Relaxed structures: SrPdF6

In SrPdF6, every F atom was replaced by Cl or Br. Each began in the structure of SrPdF6, and the atoms and the lattice relaxed within its symmetry.

SrPdF6 (R-3), relaxed in N12 (VASP):
{"group": "R-3", "cell": {"a": 5.545, "c": 14.911}, "sites": [["F", "18f", 0.0087, 0.725, 0.5744], ["Pd", "3b", 0, 0, 0.5], ["Sr", "3a", 0, 0, 0]]}

SrPdCl6 (R-3), relaxed in N12 (VASP):
{"group": "R-3", "cell": {"a": 6.373, "c": 17.711}, "sites": [["Cl", "18f", 0.0177, 0.6233, 0.0914], ["Pd", "3b", 0, 0, 0.5], ["Sr", "3a", 0, 0, 0]]}

SrPdBr6 (R-3), unstable to distortion according to a learned potential, relaxed in N12 (VASP):
{"group": "R-3", "cell": {"a": 6.684, "c": 18.853}, "sites": [["Br", "18f", 0.0076, 0.6151, 0.0911], ["Pd", "3b", 0, 0, 0.5], ["Sr", "3a", 0, 0, 0]]}
